Relaxed structures from a DFT study of these cases:
- solid Zn(tmeda)(C3F5O2)(Et) (C3F5O2 has SMILES O=C([O-])C(F)(F)C(F)(F)F); molecular crystal, 4 formula units per primitive cell
- gaseous Zn(tmeda)(C3F5O2)(Et) (C3F5O2 has SMILES O=C([O-])C(F)(F)C(F)(F)F); 4 formula units per primitive cell

They can include metastable forms, forms that only their symmetry keeps from distorting, and reference structures, such as a clean host or a free molecule. Many lattices were held, and may come from another functional.

The crystal (ZnC11H21N2O2F5), relaxed in rev-vdW-DF2 with the lattice free:
{"group": "P2_1/c", "cell": {"a": 8.622, "b": 15.438, "c": 12.493, "beta": 109.28}, "sites": [["C", "4e", 0.0002, 0.1758, 0.2739], ["C", "4e", 0.1512, 0.1007, 0.9705], ["C", "4e", 0.152, 0.6688, 0.3313], ["C", "4e", 0.1525, 0.6863, 0.9106], ["C", "4e", 0.161, 0.051, 0.2515], ["C", "4e", 0.2526, 0.6918, 0.5351], ["C", "4e", 0.2764, 0.0154, 0.6463], ["C", "4e", 0.2991, 0.1831, 0.3336], ["C", "4e", 0.3328, 0.0787, 0.993], ["C", "4e", 0.3624, 0.18, 0.6405], ["C", "4e", 0.4147, 0.0832, 0.6643], ["F", "4e", 0.1765, 0.0139, 0.5367], ["F", "4e", 0.1845, 0.0309, 0.7137], ["F", "4e", 0.3424, 0.5656, 0.1722], ["F", "4e", 0.4842, 0.575, 0.7245], ["F", "4e", 0.4959, 0.558, 0.9039], ["H", "4e", 0.0168, 0.6378, 0.1555], ["H", "4e", 0.0203, 0.2436, 0.3027], ["H", "4e", 0.0494, 0.0226, 0.1911], ["H", "4e", 0.0614, 0.6636, 0.8314], ["H", "4e", 0.0833, 0.0414, 0.978], ["H", "4e", 0.0938, 0.1225, 0.8817], ["H", "4e", 0.1315, 0.6504, 0.9805], ["H", "4e", 0.1727, 0.6008, 0.3595], ["H", "4e", 0.1776, 0.0254, 0.3373], ["H", "4e", 0.2354, 0.7289, 0.6056], ["H", "4e", 0.2355, 0.6226, 0.5486], ["H", "4e", 0.2625, 0.6907, 0.3126], ["H", "4e", 0.2665, 0.0315, 0.2264], ["H", "4e", 0.2777, 0.6732, 0.9091], ["H", "4e", 0.2901, 0.2458, 0.8333], ["H", "4e", 0.3142, 0.1591, 0.4197], ["H", "4e", 0.3509, 0.0278, 0.9359], ["H", "4e", 0.3793, 0.7023, 0.5349], ["H", "4e", 0.3933, 0.0558, 0.0806], ["H", "4e", 0.4028, 0.136, 0.9829], ["H", "4e", 0.407, 0.1645, 0.3105], ["N", "4e", 0.1309, 0.72, 0.4266], ["N", "4e", 0.1495, 0.1466, 0.25], ["O", "4e", 0.2067, 0.1918, 0.6101], ["O", "4e", 0.4753, 0.2328, 0.6543], ["Zn", "4e", 0.1136, 0.1866, 0.0768]]}

A free molecule (11 C, 5 F, 21 H, 2 N, 2 O and 1 Zn atoms), relaxed in rev-vdW-DF2:
42
pbc="F F F"
H 2.938 -1.422 2.045
H 2.488 -2.953 2.837
H 1.57 -1.469 3.154
H -1.894 -0.53 -3.128
H -0.106 -0.614 -2.929
H -0.993 0.727 -2.202
H -2.106 -2.812 -2.183
H -1.293 -3.165 -0.616
H -0.316 -2.842 -2.071
H -0.669 -0.379 3.173
H -1.833 -1.319 2.219
H -2.358 0.21 3.004
H -1.436 2.351 2.202
H -0.328 2.347 0.788
H 0.234 1.691 2.344
H -2.658 -1.561 0.242
H -3.283 -0.641 -1.143
H -1.948 1.365 -0.394
H -3.155 0.85 0.808
H 0.305 -2.982 1.534
H 1.686 -2.979 0.445
O 2.541 1.284 0.928
F 0.753 3.053 -2.415
F 2.276 1.705 -3.273
F 2.678 3.853 -3.095
F 4.039 2.405 -1.23
F 2.493 3.771 -0.396
O 1.191 0.732 -0.818
C 2.104 1.418 -0.215
C 2.085 -2.039 2.363
C 2.087 2.791 -2.485
C 2.685 2.583 -1.07
C -1.049 -0.342 -2.436
C -1.238 -2.57 -1.538
C -1.522 -0.301 2.487
C -0.636 1.789 1.682
C -2.417 -0.745 -0.458
C -2.209 0.557 0.306
C 1.151 -2.359 1.186
N -1.201 -1.137 -1.203
N -1.107 0.448 1.287
Zn 0.451 -0.767 0.264

A free molecule (11 C, 5 F, 21 H, 2 N, 2 O and 1 Zn atoms), relaxed in rev-vdW-DF2:
42
pbc="F F F"
H 0.649 -1.915 -3.19
H 2.278 -1.709 -3.865
H 1.187 -0.315 -3.692
H -1.949 0.135 1.141
H -2.679 -1.505 1.229
H -2.462 -0.675 -0.354
H -1.434 -3.433 0.25
H 0.196 -3.126 -0.447
H -1.255 -2.48 -1.263
H 3.519 0.044 0.935
H 2.735 -1.473 1.413
H 3.203 -0.282 2.675
H 2.365 2.131 1.099
H 1.954 1.869 2.826
H 0.661 2.187 1.605
H 0.786 -2.383 1.633
H -0.752 -2.146 2.494
H -0.336 0.348 2.503
H 0.906 -0.562 3.39
H 2.958 -0.326 -1.857
H 2.428 -1.923 -1.346
O -1.519 0.558 -2.277
F -2.459 3.085 0.699
F -3.897 1.921 -0.49
F -3.812 4.109 -0.692
F -2.709 2.896 -2.833
F -1.185 3.929 -1.595
O -0.31 1.545 -0.624
C -1.213 1.503 -1.544
C 1.523 -1.244 -3.207
C -3.062 2.996 -0.515
C -2.02 2.834 -1.652
C -2.022 -0.837 0.637
C -0.803 -2.697 -0.285
C 2.811 -0.403 1.645
C 1.624 1.693 1.783
C -0.042 -1.672 1.786
C 0.488 -0.371 2.38
C 2.067 -0.977 -1.795
N -0.684 -1.44 0.475
N 1.499 0.252 1.501
Zn 0.767 -0.139 -0.576
